Relaxed point defects in Cs3Si15Ge8 (Pm-3n)

Each is one defect in a periodic cell, named by the atoms that it adds and removes. Nearby atoms may have rearranged, and its site needn't be the most stable one. Unless it was free, the lattice is the bulk crystal's, which may come from another functional.

P in place of one Cs atom (Cs5Ge16PSi30), relaxed in r2SCAN:
52
Lattice="10.4779 0 0 0 10.4779 0 0 0 10.4779" pbc="T T T"
Si 3.204 1.239 0
Si 7.285 1.242 0
Si 5.201 2.638 0
P 2.619 5.239 0
Cs 7.858 5.239 0
Si 5.201 7.84 0
Si 3.204 9.239 0
Si 7.285 9.235 0
Si 0.112 3.297 1.198
Si 0.112 7.181 1.198
Ge 1.919 1.912 1.907
Ge 8.614 1.955 1.89
Si 5.127 4.041 1.942
Si 5.127 6.437 1.942
Ge 8.614 8.523 1.89
Ge 1.919 8.565 1.907
Cs 5.263 0 2.611
Si 0.038 5.239 2.601
Si 1.229 0 3.206
Si 9.223 0 3.186
Ge 3.32 3.332 3.327
Ge 7.103 3.349 3.284
Ge 3.32 7.146 3.327
Ge 7.103 7.129 3.284
Si 2.035 5.239 4
Si 8.432 5.239 3.996
Si 2.619 0 5.239
Si 7.858 0 5.239
Si 4.01 2.033 5.239
Si 6.494 2.053 5.239
Cs 10.454 2.628 5.239
Cs 10.454 7.85 5.239
Si 4.01 8.445 5.239
Si 6.494 8.425 5.239
Si 2.035 5.239 6.478
Si 8.432 5.239 6.481
Ge 3.32 3.332 7.151
Ge 7.103 3.349 7.194
Ge 3.32 7.146 7.151
Ge 7.103 7.129 7.194
Si 1.229 0 7.272
Si 9.223 0 7.292
Cs 5.263 0 7.867
Si 0.038 5.239 7.877
Si 5.127 4.041 8.536
Si 5.127 6.437 8.536
Ge 1.919 1.912 8.571
Ge 8.614 1.955 8.588
Ge 8.614 8.523 8.588
Ge 1.919 8.565 8.571
Si 0.112 3.297 9.28
Si 0.112 7.181 9.28

P in place of one Ge atom (Cs6Ge15PSi30), relaxed in r2SCAN:
52
Lattice="10.4779 0 0 0 10.4779 0 0 0 10.4779" pbc="T T T"
Si 7.261 1.234 0.006
Si 5.217 2.617 0.014
Cs 7.86 5.223 0.002
Si 5.233 7.865 0.003
Si 3.161 1.272 0.057
Si 0.006 7.261 1.234
Si 0.057 3.161 1.272
P 1.894 1.894 1.894
Ge 8.592 1.893 1.905
Ge 1.905 8.592 1.893
Ge 8.576 8.566 1.902
Si 5.239 3.997 2.034
Si 5.242 6.475 2.024
Si 0.014 5.217 2.617
Cs 5.263 10.467 2.619
Si 1.272 0.057 3.161
Si 9.261 10.472 3.206
Ge 3.335 3.335 3.335
Ge 7.153 3.319 3.329
Ge 7.154 7.138 3.33
Ge 3.329 7.153 3.319
Si 2.034 5.239 3.997
Si 8.458 5.227 3.998
Si 2.617 0.014 5.217
Si 7.865 0.003 5.233
Si 3.997 2.034 5.239
Si 6.475 2.024 5.242
Cs 0.002 7.86 5.223
Si 3.998 8.458 5.227
Si 6.487 8.451 5.235
Cs 10.467 2.619 5.263
Si 2.024 5.242 6.475
Si 8.451 5.235 6.487
Ge 7.144 7.144 7.144
Ge 3.33 7.154 7.138
Ge 3.319 3.329 7.153
Ge 7.138 3.33 7.154
Si 1.234 0.006 7.261
Si 9.234 10.473 7.265
Cs 5.223 0.002 7.86
Si 0.003 5.233 7.865
Si 5.227 3.998 8.458
Si 5.235 6.487 8.451
Ge 1.893 1.905 8.592
Ge 8.566 1.902 8.576
Ge 1.902 8.576 8.566
Ge 8.567 8.567 8.567
Si 10.473 7.265 9.234
Si 10.472 3.206 9.261
Cs 2.619 5.263 10.467
Si 7.265 9.234 10.473
Si 3.206 9.261 10.472

P in place of one Si atom (Cs6Ge16PSi29), relaxed in r2SCAN:
52
Lattice="10.4779 0 0 0 10.4779 0 0 0 10.4779" pbc="T T T"
Cs 2.521 5.145 0
Cs 7.957 5.145 0
Si 0 7.218 1.253
P 0 3.267 1.608
Ge 1.893 8.565 1.893
Ge 8.585 8.565 1.893
Ge 1.892 1.916 1.969
Ge 8.585 1.916 1.969
Si 5.239 3.995 2.001
Si 5.239 6.49 1.991
Cs 5.239 0.003 2.597
Si 0 5.233 2.779
Si 1.236 10.454 3.224
Si 9.242 10.454 3.224
Ge 3.354 3.34 3.344
Ge 7.124 3.34 3.344
Ge 3.349 7.167 3.314
Ge 7.129 7.167 3.314
Si 2.08 5.26 4.028
Si 8.398 5.26 4.028
Si 4.008 2.015 5.24
Si 6.47 2.015 5.24
Cs 0 7.856 5.242
Si 4.012 8.46 5.229
Si 6.466 8.46 5.229
Si 2.629 10.468 5.237
Si 7.849 10.468 5.237
Cs 0 2.594 5.256
Si 2.076 5.258 6.448
Si 8.402 5.258 6.448
Ge 3.35 3.335 7.136
Ge 7.128 3.335 7.136
Ge 3.356 7.163 7.142
Ge 7.122 7.163 7.142
Si 1.241 10.452 7.249
Si 9.236 10.452 7.249
Si 0 5.212 7.711
Cs 5.239 0.014 7.873
Ge 1.876 1.923 8.515
Ge 8.602 1.923 8.515
Si 5.239 4.008 8.465
Si 5.239 6.496 8.474
Ge 1.901 8.557 8.566
Ge 8.577 8.557 8.566
Si 0 3.268 9.024
Si 0 7.224 9.203
Si 3.156 1.265 10.474
Si 7.322 1.265 10.474
Si 5.239 2.608 10.471
Si 5.239 7.886 10.475
Si 3.188 9.263 10.47
Si 7.29 9.263 10.47
